Relaxed structures from a DFT study of one added water molecule (whole or as two hydroxyls) in amorphous In-Ga-Zn oxide (In:Ga:Zn = 2:1:2)

They can include metastable forms and reference structures, such as a clean host or a free molecule. Learned potentials proposed many of the starting structures, and made any amorphous part.

A periodic cell (Ga14H2In28O92Zn28), relaxed in r2SCAN:
164
Lattice="12.712 0 0 0 12.712 0 0 0 12.712" pbc="T T T"
In 6.531 3.368 0.026
Ga 1.83 4.308 0
O 2.521 2.552 0.075
O 7.867 7.22 0.069
In 9.109 5.513 0.289
H 6.979 6.884 0.331
In 0.489 11.934 0.304
O 7.922 1.929 0.613
Zn 11.89 3.814 0.745
O 0.387 5.553 0.691
Zn 3.759 6.2 0.743
O 10.212 0.413 0.764
O 10.022 3.535 0.764
In 1.759 8.919 0.942
O 9.521 9.7 0.897
O 5.181 2.03 1.041
O 7.325 11.744 0.985
Zn 5.462 8.536 1.206
O 5.548 6.565 1.282
Ga 10.778 8.502 1.407
Zn 3.653 11.308 1.516
O 10.367 6.705 1.552
Zn 6.481 0.626 1.694
O 0.084 0.747 1.687
O 7.395 4.56 1.699
O 2.749 4.778 1.651
O 1.701 10.979 1.819
Zn 3.737 3.074 1.924
O 3.844 9.371 1.884
Zn 8.206 10.395 2.158
In 8.716 2.993 2.408
In 11.03 0.145 2.642
O 12.595 3.538 2.577
O 1.635 7.546 2.57
Ga 6.153 5.609 2.737
O 11.924 9.264 2.709
O 6.632 9.362 2.744
O 4.888 12.198 2.722
Ga 0.925 1.995 2.762
In 1.007 5.425 2.792
O 2.692 1.863 2.967
O 9.464 11.549 3.177
O 7.234 1.664 3.32
O 5.1 4.056 3.288
Zn 10.305 6.47 3.559
Ga 5.673 10.759 3.603
O 9.975 1.634 3.703
O 9.638 4.504 3.652
In 3.344 8.383 3.685
Zn 1.268 10.852 3.673
Ga 0.163 8.099 3.796
O 9.583 8.413 3.791
O 12.239 6.406 3.918
O 4.578 6.773 3.947
Zn 3.597 0.466 3.969
O 7.191 6.371 4.106
Zn 7.74 8.35 4.133
Ga 5.924 2.636 4.237
O 12.178 11.715 4.151
In 10.613 10.152 4.408
O 0.195 1.787 4.498
In 11.105 3.235 4.546
O 1.998 4.729 4.498
Zn 3.827 5.025 4.522
In 8.438 0.243 4.556
O 1.543 9.112 4.613
O 4.323 10.016 4.576
O 6.971 11.452 4.664
O 2.197 12.15 4.84
O 4.818 1.465 5.061
Ga 0.568 0.149 5.244
In 8.324 5.026 5.386
O 6.785 3.586 5.526
Zn 1.407 3.438 5.642
O 11.842 8.767 5.669
O 10.045 6.211 5.831
In 5.759 7.081 5.751
O 9.558 11.378 5.854
O 7.134 8.738 6.013
O 9.532 3.447 6.218
O 12.222 3.728 6.228
O 4.478 5.345 6.356
O 7.687 0.678 6.512
Zn 0.925 8.781 6.492
Zn 5.722 0.701 6.579
In 3.86 10.259 6.55
In 7.505 10.796 6.592
Ga 10.735 7.678 6.674
O 4.239 8.181 6.699
O 12.579 0.031 6.908
O 7.21 5.988 7.039
O 1.731 2.252 7.061
Zn 10.593 12.344 7.093
O 5.425 11.496 7.208
In 5.825 4.046 7.321
O 1.963 10.186 7.338
Zn 8.667 2.145 7.402
In 10.711 4.748 7.401
O 1.49 7.354 7.631
O 9.51 8.7 7.565
In 12.449 2.15 7.798
In 3.481 6.57 7.801
O 4.844 2.12 7.864
Zn 7.737 7.751 7.876
O 10.416 1.383 8.041
O 11.438 6.685 8.134
Ga 3.052 1.691 8.174
O 2.862 12.601 8.365
In 0.916 11.718 8.495
O 7.356 3.049 8.571
O 8.212 10.832 8.557
O 2.535 4.965 8.743
In 0.607 5.812 8.78
O 10.99 11.399 8.768
O 12.252 3.976 8.913
Ga 9.87 9.95 8.889
H 6.742 9.729 9.017
Zn 4.568 11.856 9.019
Zn 2.129 9.019 9.051
O 9.649 4.767 9.169
O 5.5 5.098 9.166
O 6.418 8.828 9.2
O 0.154 0.841 9.517
Zn 6.142 1.883 9.504
O 0.508 9.944 9.548
In 7.632 4.986 9.61
O 3.464 7.671 9.611
O 8.283 7.053 9.745
Zn 10.253 6.901 9.788
O 3.667 10.345 9.827
O 2.872 2.275 9.947
In 10.801 0.428 9.992
Zn 7.638 12.016 9.97
O 5.891 0.075 10.052
In 3.917 4.116 10.105
O 10.519 8.936 10.318
Zn 4.757 8.839 10.411
Zn 10.973 4.013 10.463
O 0.554 6.767 10.637
O 8.975 0.309 11.011
Zn 2.43 6.886 11.017
In 1.117 1.911 11.054
O 10.777 2.226 11.13
O 5.297 2.742 11.105
In 7.663 8.492 11.127
Ga 12.177 9.687 11.088
O 7.917 10.528 11.279
Zn 2.805 11.123 11.302
O 10.701 5.806 11.486
O 7.822 4.5 11.611
O 3.154 5.161 11.711
O 1.928 0.122 11.764
O 0.285 3.609 11.819
O 11.532 11.376 11.751
O 1.255 10.147 12.048
In 4.019 1.252 12.07
O 5.767 9.068 12.057
Ga 12.231 6.603 12.157
Zn 6.161 11.019 12.319
Ga 9.538 1.803 12.421
In 9.394 11.459 12.493
O 4.357 11.879 12.462
O 3.012 7.725 12.597
O 12.097 8.398 12.668

A periodic cell (Ga14H2In28O92Zn28), relaxed in HSE06:
164
Lattice="12.712 0 0 0 12.712 0 0 0 12.712" pbc="T T T"
In 6.545 3.351 0.026
O 2.535 2.543 0.061
O 7.849 7.197 0.062
In 9.117 5.511 0.278
In 0.498 11.917 0.307
H 6.972 6.866 0.351
O 7.931 1.928 0.616
Zn 11.887 3.806 0.738
O 0.385 5.54 0.676
Zn 3.761 6.187 0.742
O 10.209 0.397 0.762
O 10.015 3.538 0.768
In 1.785 8.912 0.929
O 9.53 9.71 0.906
O 7.32 11.755 0.979
O 5.191 2.05 1.062
Zn 5.469 8.531 1.213
O 5.542 6.562 1.313
Ga 10.786 8.503 1.384
O 10.342 6.717 1.543
Zn 3.656 11.303 1.523
O 2.739 4.771 1.641
Zn 6.483 0.628 1.715
O 0.074 0.701 1.711
O 7.388 4.543 1.696
O 1.701 10.957 1.808
O 3.846 9.364 1.882
Zn 3.733 3.081 1.954
Zn 8.203 10.415 2.144
In 8.717 2.996 2.403
In 11.008 0.136 2.641
O 12.608 3.528 2.556
O 1.631 7.55 2.551
Ga 6.165 5.585 2.739
O 11.903 9.258 2.711
O 6.636 9.376 2.749
O 4.883 12.184 2.738
Ga 0.906 1.978 2.755
In 1.004 5.416 2.779
O 2.671 1.85 2.949
O 9.454 11.553 3.195
O 7.243 1.678 3.331
O 5.097 4.066 3.312
Zn 10.305 6.474 3.549
Ga 5.668 10.752 3.62
O 9.968 1.628 3.7
O 9.627 4.493 3.659
In 3.33 8.391 3.671
Zn 1.242 10.854 3.659
Ga 0.161 8.097 3.771
O 9.575 8.409 3.829
O 12.244 6.408 3.891
Zn 3.587 0.477 3.973
O 4.549 6.801 3.994
O 7.173 6.362 4.111
Zn 7.728 8.341 4.13
O 12.15 11.711 4.152
Ga 5.933 2.647 4.25
In 10.6 10.143 4.411
O 0.176 1.788 4.494
O 1.996 4.716 4.474
In 8.431 0.235 4.559
In 11.065 3.221 4.564
Zn 3.818 5.049 4.553
O 1.534 9.103 4.593
O 4.319 9.999 4.584
O 6.96 11.457 4.679
O 2.162 12.165 4.805
O 4.826 1.468 5.05
Ga 0.54 0.146 5.231
In 8.318 5.038 5.392
O 6.778 3.607 5.539
Zn 1.365 3.418 5.599
O 11.837 8.769 5.673
O 10.042 6.204 5.839
In 5.753 7.083 5.764
O 9.552 11.366 5.859
O 7.124 8.737 6.011
O 9.523 3.468 6.221
O 12.195 3.714 6.218
O 4.474 5.355 6.391
O 7.698 0.696 6.495
Zn 0.93 8.797 6.48
Zn 5.731 0.7 6.566
In 3.894 10.226 6.561
In 7.506 10.777 6.586
Ga 10.735 7.675 6.668
O 4.279 8.181 6.756
O 12.588 0.028 6.908
O 7.199 5.997 7.031
O 1.724 2.278 7.06
Zn 10.601 12.336 7.094
O 5.425 11.491 7.194
In 5.833 4.063 7.336
O 1.991 10.198 7.322
Zn 8.663 2.16 7.397
In 10.712 4.755 7.396
O 1.488 7.359 7.619
O 9.514 8.677 7.582
In 12.457 2.163 7.797
In 3.466 6.587 7.811
O 4.848 2.135 7.854
Zn 7.738 7.738 7.888
O 10.431 1.399 8.02
O 11.444 6.678 8.122
Ga 3.055 1.72 8.157
O 2.87 12.635 8.368
O 8.19 10.793 8.548
In 0.953 11.748 8.476
O 7.358 3.055 8.579
O 2.54 5.006 8.78
In 0.607 5.826 8.776
O 10.944 11.418 8.786
O 12.252 3.993 8.892
Ga 9.866 9.944 8.888
Zn 2.135 9.05 9.043
H 6.796 9.71 9.028
Zn 4.58 11.873 9.004
O 9.646 4.778 9.154
O 5.522 5.07 9.195
O 6.433 8.827 9.219
O 0.15 0.857 9.512
Zn 6.124 1.893 9.506
O 0.528 10.005 9.543
In 7.645 4.974 9.631
O 3.453 7.693 9.612
Zn 10.255 6.911 9.781
O 8.28 7.045 9.77
O 3.674 10.373 9.826
O 2.866 2.309 9.92
O 5.925 0.07 10.024
In 10.794 0.467 9.96
Zn 7.659 11.992 9.97
In 3.923 4.119 10.113
O 10.561 8.938 10.295
Zn 10.97 4.019 10.445
Zn 4.759 8.861 10.391
O 0.563 6.761 10.632
O 9.002 0.281 11.007
In 1.149 1.904 11.039
Zn 2.444 6.868 11.011
O 10.738 2.238 11.116
O 5.289 2.727 11.126
In 7.636 8.477 11.139
Ga 12.195 9.697 11.078
O 7.944 10.5 11.282
Zn 2.807 11.138 11.304
O 10.707 5.803 11.485
O 7.819 4.497 11.623
O 3.158 5.145 11.715
O 1.911 0.122 11.772
O 0.297 3.571 11.826
O 11.552 11.35 11.789
O 1.271 10.131 12.046
In 4.034 1.261 12.121
Ga 12.239 6.6 12.146
O 5.763 9.08 12.059
Zn 6.171 11.025 12.319
Ga 9.54 1.786 12.426
In 9.427 11.44 12.473
O 4.357 11.903 12.47
O 3.017 7.708 12.596
Ga 1.831 4.293 12.709
O 12.098 8.388 12.657

A periodic cell (Ga14In28O91Zn28), relaxed in r2SCAN:
161
Lattice="12.712 0 0 0 12.712 0 0 0 12.712" pbc="T T T"
In 6.513 3.431 0.036
Ga 1.781 4.257 0.038
O 2.493 2.518 0.117
O 7.91 7.462 0.325
In 8.951 5.665 0.372
In 0.507 11.879 0.35
O 7.886 1.957 0.579
O 9.954 3.593 0.746
O 0.347 5.53 0.701
Zn 3.699 6.219 0.722
O 10.216 0.488 0.762
Zn 11.82 3.838 0.784
In 1.861 8.922 0.914
O 9.633 9.79 0.944
O 7.349 11.745 1.004
O 5.185 2.06 1.071
Zn 6.121 8.229 1.135
O 5.404 6.462 1.419
Ga 10.815 8.51 1.426
Zn 3.758 11.212 1.49
O 10.436 6.705 1.579
Zn 6.497 0.636 1.678
O 0.104 0.701 1.718
O 2.718 4.76 1.659
O 7.387 4.548 1.753
O 3.968 9.285 1.751
O 1.779 10.948 1.828
Zn 3.737 3.081 1.979
Zn 8.268 10.414 2.169
In 8.728 2.984 2.407
O 1.685 7.505 2.484
In 11.037 0.148 2.644
O 12.578 3.492 2.597
O 11.991 9.262 2.71
O 4.928 12.133 2.743
Ga 0.945 1.965 2.776
In 1.012 5.383 2.808
Ga 6.112 5.541 2.808
O 6.759 9.308 2.765
O 2.711 1.809 2.973
O 9.501 11.559 3.208
O 7.26 1.634 3.327
O 5.08 3.996 3.361
In 3.46 8.33 3.519
Zn 10.369 6.45 3.575
Ga 5.74 10.691 3.591
O 9.991 1.625 3.727
O 9.67 4.481 3.669
Zn 1.327 10.811 3.676
Ga 0.248 8.095 3.77
O 9.662 8.397 3.828
O 12.308 6.407 3.948
Zn 3.627 0.409 3.96
O 7.191 6.335 4.141
O 4.566 6.712 4.066
Zn 7.819 8.287 4.155
O 12.228 11.691 4.152
Ga 5.936 2.573 4.261
In 10.673 10.148 4.421
O 0.249 1.753 4.533
O 1.994 4.605 4.487
In 8.452 0.217 4.587
In 11.135 3.208 4.564
Zn 3.799 4.982 4.607
O 1.683 9.049 4.568
O 4.461 9.848 4.586
O 7.001 11.403 4.692
O 2.245 12.092 4.872
O 4.837 1.397 5.083
Ga 0.61 0.099 5.262
In 8.338 4.975 5.377
O 6.808 3.522 5.549
O 11.984 8.752 5.614
Zn 1.42 3.325 5.657
O 10.054 6.207 5.821
In 5.777 7.045 5.803
O 9.584 11.355 5.869
O 7.225 8.672 6.049
O 9.539 3.431 6.255
O 12.236 3.699 6.253
O 4.496 5.294 6.41
Zn 1.069 8.703 6.454
In 3.913 10.158 6.529
Zn 5.712 0.632 6.616
O 7.687 0.64 6.551
Ga 10.895 7.643 6.594
In 7.516 10.759 6.626
O 12.609 12.705 6.926
O 4.449 8.161 6.961
O 1.747 2.202 7.137
O 7.264 5.919 7.059
Zn 10.624 12.319 7.099
O 5.426 11.433 7.229
In 5.815 3.953 7.332
Zn 8.646 2.129 7.424
In 10.695 4.745 7.415
O 2.029 10.135 7.359
O 9.697 8.697 7.486
O 1.594 7.284 7.611
Zn 8.022 7.668 7.634
In 12.448 2.139 7.833
O 4.845 2.05 7.905
In 3.59 6.503 7.932
O 10.415 1.363 8.026
O 11.498 6.665 8.084
Ga 3.059 1.599 8.25
In 0.897 11.66 8.516
O 2.864 12.515 8.51
O 7.36 3.072 8.62
O 8.214 10.665 8.572
In 0.611 5.775 8.731
O 2.516 4.918 8.812
O 11.004 11.387 8.791
O 12.161 3.975 8.93
Ga 9.91 9.912 8.871
O 5.413 5.105 9.128
Zn 2.202 9 9.073
Zn 4.606 11.706 9.073
O 9.577 5.005 9.167
O 0.134 0.824 9.548
Zn 6.182 1.836 9.538
In 7.533 5.12 9.58
O 8.055 7.297 9.612
O 0.517 9.872 9.551
O 3.438 7.604 9.716
Zn 10.2 6.926 9.754
Zn 7.66 11.914 9.929
O 5.939 0.016 10.013
In 10.777 0.451 9.985
O 2.875 2.22 10.011
O 3.72 10.226 9.969
In 3.906 4.062 10.147
O 10.495 8.89 10.321
Zn 10.879 4.107 10.486
O 0.427 6.664 10.63
O 8.964 0.289 10.985
Zn 2.276 6.721 10.972
In 1.099 1.879 11.095
O 10.651 2.302 11.052
O 5.311 2.723 11.118
Zn 4.319 8.665 11.077
Ga 12.189 9.658 11.109
In 7.844 8.498 11.308
O 7.96 10.534 11.311
Zn 2.793 11.195 11.271
O 10.575 5.85 11.518
O 7.676 4.705 11.614
O 3.108 5.108 11.744
O 1.913 0.108 11.815
O 11.553 11.354 11.772
O 0.235 3.551 11.872
O 1.276 10.129 12.046
In 4.017 1.262 12.123
O 5.861 9.07 12.06
Ga 12.136 6.576 12.191
Zn 6.187 11.022 12.316
Ga 9.51 1.858 12.409
O 3.042 7.738 12.422
In 9.423 11.51 12.5
O 4.394 11.903 12.456
O 12.093 8.385 12.652

A periodic cell (Ga14H2In28O92Zn28), relaxed in r2SCAN:
164
Lattice="12.712 0 0 0 12.712 0 0 0 12.712" pbc="T T T"
In 6.523 3.401 0.035
Ga 1.812 4.305 0.016
O 2.506 2.562 0.056
In 8.943 5.662 0.342
O 7.957 7.493 0.304
In 0.476 11.906 0.3
O 7.908 1.94 0.576
O 10.233 0.449 0.743
O 9.981 3.57 0.738
O 0.377 5.569 0.708
Zn 11.841 3.853 0.77
Zn 3.637 6.362 0.799
In 1.282 8.827 0.913
O 9.756 9.874 0.982
O 7.361 11.743 0.966
O 5.182 2.055 1.059
Zn 6.195 8.264 1.191
O 5.396 6.499 1.411
Zn 3.754 11.168 1.409
O 2.753 4.771 1.642
O 10.443 6.636 1.579
Ga 10.713 8.467 1.574
O 0.135 0.646 1.733
Zn 6.445 0.595 1.703
O 7.391 4.556 1.729
O 1.831 10.81 1.758
Zn 3.765 3.105 1.984
O 4.532 9.477 1.991
Zn 8.328 10.469 2.158
In 8.726 2.984 2.384
O 1.799 7.457 2.498
O 12.247 9.135 2.523
In 11.043 0.14 2.626
O 12.612 3.475 2.57
O 4.929 12.137 2.692
Ga 0.968 1.949 2.757
In 1.068 5.344 2.812
Ga 6.129 5.567 2.786
O 6.992 9.251 2.787
O 2.733 1.788 2.919
O 9.534 11.57 3.243
O 7.241 1.661 3.308
O 5.094 4.026 3.357
In 3.508 8.363 3.418
Ga 5.702 10.543 3.41
Zn 10.454 6.328 3.566
O 9.856 8.444 3.61
Zn 1.375 10.784 3.616
O 9.982 1.606 3.701
O 9.683 4.443 3.665
Ga 0.312 8.051 3.81
Zn 3.682 0.397 3.905
O 12.377 6.366 3.959
O 7.243 6.337 4.112
O 4.597 6.749 4.065
Zn 8.008 8.23 4.118
O 12.271 11.625 4.114
Ga 5.933 2.602 4.265
In 8.396 0.221 4.53
O 0.254 1.702 4.498
O 2.058 4.558 4.474
In 10.698 10.184 4.478
In 11.126 3.155 4.562
Zn 3.837 5.035 4.63
O 1.727 9.039 4.568
O 4.565 9.736 4.641
O 6.935 11.411 4.572
O 2.288 12.058 4.831
O 4.822 1.426 5.071
Ga 0.643 0.057 5.233
In 8.346 4.99 5.387
Zn 1.446 3.303 5.64
O 6.809 3.541 5.556
O 11.985 8.733 5.601
O 10.095 6.218 5.748
In 5.807 7.15 5.763
O 9.576 11.338 5.874
O 7.33 8.666 5.952
O 9.555 3.432 6.239
O 12.256 3.667 6.218
O 4.533 5.399 6.419
O 7.694 0.647 6.504
Zn 1.081 8.71 6.452
In 3.881 10.26 6.459
In 7.492 10.767 6.495
Zn 5.715 0.662 6.598
Ga 10.882 7.633 6.614
O 12.607 12.683 6.885
O 1.757 2.173 7.104
O 7.277 5.946 7.055
O 4.572 8.269 7.115
Zn 10.597 12.346 7.093
O 5.433 11.456 7.21
In 5.831 4.022 7.335
O 2.034 10.163 7.318
Zn 8.66 2.128 7.408
In 10.751 4.72 7.392
O 9.66 8.66 7.495
O 1.652 7.326 7.634
In 12.466 2.117 7.813
Zn 7.928 7.692 7.762
O 4.863 2.095 7.878
O 10.431 1.37 8.032
In 3.66 6.546 7.994
O 11.532 6.638 8.067
Ga 3.085 1.642 8.231
H 5.573 8.693 8.23
O 8.168 10.699 8.497
In 0.942 11.692 8.476
O 2.898 12.549 8.454
O 7.367 3.063 8.6
In 0.674 5.781 8.745
O 2.575 4.924 8.774
H 6.809 9.656 8.771
Ga 9.876 9.915 8.839
O 10.956 11.387 8.757
O 12.253 3.96 8.908
O 6.37 8.777 8.865
Zn 2.201 9.014 9.046
O 9.654 4.862 9.145
Zn 4.598 11.72 9.067
O 5.456 5.133 9.156
O 0.17 0.818 9.52
Zn 6.162 1.852 9.517
O 0.518 9.908 9.476
In 7.619 5.045 9.585
O 8.274 7.131 9.714
Zn 10.272 6.888 9.766
O 3.417 7.631 9.79
Zn 7.669 11.944 9.909
O 5.939 0.026 9.989
In 10.816 0.403 10.007
O 2.883 2.264 9.984
O 3.668 10.259 9.957
In 3.919 4.117 10.183
O 10.546 8.907 10.263
Zn 10.955 4.043 10.466
O 0.429 6.673 10.631
O 8.957 0.299 10.961
Ga 12.149 9.712 11.012
In 1.105 1.921 11.061
O 10.743 2.243 11.085
O 5.307 2.733 11.11
Zn 2.244 6.861 11.098
Zn 4.274 8.741 11.119
In 7.709 8.431 11.229
O 7.955 10.484 11.243
Zn 2.737 11.191 11.279
O 10.589 5.793 11.505
O 7.701 4.655 11.617
O 11.517 11.433 11.655
O 1.908 0.139 11.809
O 0.255 3.607 11.847
O 3.116 5.223 11.752
O 1.148 10.166 11.996
In 4.015 1.265 12.112
O 5.835 9.059 12.082
Ga 12.11 6.555 12.182
Zn 6.192 11.006 12.298
Ga 9.54 1.845 12.414
In 9.4 11.491 12.446
O 4.389 11.896 12.402
O 2.91 7.932 12.594
O 12.053 8.363 12.631

A periodic cell (Ga14H2In28O92Zn28), relaxed in HSE06:
164
Lattice="12.712 0 0 0 12.712 0 0 0 12.712" pbc="T T T"
O 2.527 2.557 0.029
In 6.543 3.379 0.033
Ga 1.817 4.291 0.011
In 8.946 5.665 0.333
O 7.921 7.464 0.282
In 0.475 11.899 0.298
O 7.921 1.935 0.582
O 10.235 0.431 0.741
O 9.983 3.559 0.745
O 0.38 5.558 0.689
Zn 11.846 3.845 0.756
Zn 3.628 6.359 0.805
In 1.289 8.819 0.898
O 9.76 9.873 0.983
O 7.364 11.747 0.961
O 5.196 2.074 1.081
Zn 6.175 8.264 1.2
Zn 3.753 11.162 1.425
O 5.37 6.51 1.468
Ga 10.736 8.466 1.54
O 2.743 4.761 1.633
O 10.404 6.65 1.583
Zn 6.45 0.592 1.725
O 7.39 4.545 1.72
O 1.82 10.795 1.737
O 0.122 0.604 1.753
Zn 3.767 3.117 2.018
O 4.517 9.47 2.009
Zn 8.329 10.471 2.15
In 8.728 2.986 2.38
O 12.635 3.471 2.54
O 1.805 7.458 2.484
O 12.241 9.13 2.516
In 11.019 0.132 2.626
Ga 0.949 1.935 2.746
O 4.93 12.133 2.699
In 1.067 5.335 2.8
Ga 6.146 5.543 2.782
O 6.983 9.268 2.789
O 2.714 1.787 2.901
O 7.251 1.673 3.319
O 9.518 11.575 3.257
O 5.098 4.034 3.381
In 3.497 8.369 3.434
Ga 5.694 10.544 3.425
Zn 10.45 6.332 3.561
O 9.844 8.451 3.639
Zn 1.345 10.786 3.596
O 9.974 1.601 3.698
O 9.673 4.431 3.674
Ga 0.309 8.046 3.789
Zn 3.669 0.409 3.906
O 12.379 6.367 3.928
O 7.231 6.325 4.114
O 4.564 6.782 4.131
Zn 7.99 8.232 4.117
O 12.231 11.619 4.112
Ga 5.944 2.609 4.281
In 8.384 0.214 4.531
O 0.22 1.709 4.484
O 2.057 4.561 4.462
O 1.707 9.037 4.546
In 10.68 10.178 4.483
In 11.084 3.14 4.585
O 4.525 9.77 4.638
O 6.93 11.409 4.592
Zn 3.829 5.055 4.657
O 2.235 12.092 4.773
O 4.836 1.42 5.061
Ga 0.603 0.061 5.208
In 8.343 4.994 5.391
Zn 1.405 3.298 5.606
O 6.805 3.558 5.57
O 11.979 8.732 5.605
O 10.093 6.21 5.752
In 5.816 7.125 5.781
O 9.577 11.324 5.883
O 7.312 8.664 5.954
O 9.547 3.449 6.247
O 12.23 3.654 6.212
Zn 1.087 8.734 6.438
O 7.71 0.661 6.488
O 4.531 5.389 6.457
In 3.942 10.211 6.496
In 7.505 10.748 6.493
Zn 5.729 0.652 6.587
Ga 10.88 7.628 6.607
O 12.616 12.681 6.879
O 7.272 5.952 7.042
O 1.749 2.199 7.098
O 4.598 8.249 7.132
Zn 10.606 12.339 7.101
O 5.451 11.447 7.216
O 2.078 10.171 7.301
Zn 8.665 2.134 7.413
In 5.844 4.026 7.354
In 10.749 4.727 7.391
O 9.662 8.636 7.512
O 1.642 7.327 7.612
In 12.471 2.13 7.816
Zn 7.929 7.68 7.776
O 4.872 2.101 7.867
O 10.449 1.378 8.025
In 3.628 6.559 7.98
O 11.535 6.63 8.053
Ga 3.091 1.672 8.206
H 5.596 8.677 8.257
In 0.99 11.728 8.443
O 2.915 12.581 8.449
O 8.162 10.67 8.491
O 7.373 3.062 8.611
In 0.669 5.795 8.738
O 2.574 4.969 8.816
H 6.833 9.646 8.768
Ga 9.878 9.908 8.837
O 10.92 11.399 8.774
O 12.25 3.976 8.888
O 6.387 8.775 8.88
Zn 2.211 9.046 9.04
O 9.65 4.872 9.135
Zn 4.61 11.741 9.069
O 5.485 5.097 9.186
O 0.174 0.832 9.511
Zn 6.148 1.857 9.525
O 0.544 9.977 9.457
In 7.631 5.027 9.611
O 8.268 7.122 9.74
Zn 10.271 6.895 9.768
O 3.414 7.654 9.77
O 2.88 2.3 9.945
Zn 7.692 11.923 9.911
O 5.971 0.02 9.979
In 10.825 0.419 9.998
O 3.671 10.284 9.966
In 3.928 4.119 10.19
O 10.596 8.911 10.242
Zn 10.948 4.041 10.451
O 0.447 6.675 10.619
O 8.985 0.272 10.961
In 1.143 1.919 11.04
Ga 12.169 9.746 10.983
O 10.716 2.247 11.077
O 5.299 2.717 11.132
Zn 2.273 6.834 11.073
Zn 4.253 8.755 11.126
In 7.673 8.421 11.233
O 7.972 10.459 11.248
Zn 2.727 11.208 11.282
O 10.601 5.792 11.506
O 7.713 4.636 11.63
O 11.529 11.434 11.666
O 1.887 0.142 11.816
O 0.273 3.575 11.846
O 3.127 5.209 11.757
O 1.14 10.156 11.989
O 5.823 9.069 12.086
In 4.036 1.27 12.166
Ga 12.131 6.551 12.161
Zn 6.197 11.011 12.303
Ga 9.55 1.832 12.424
In 9.417 11.475 12.435
O 4.383 11.916 12.416
O 2.905 7.923 12.58
O 12.064 8.345 12.642
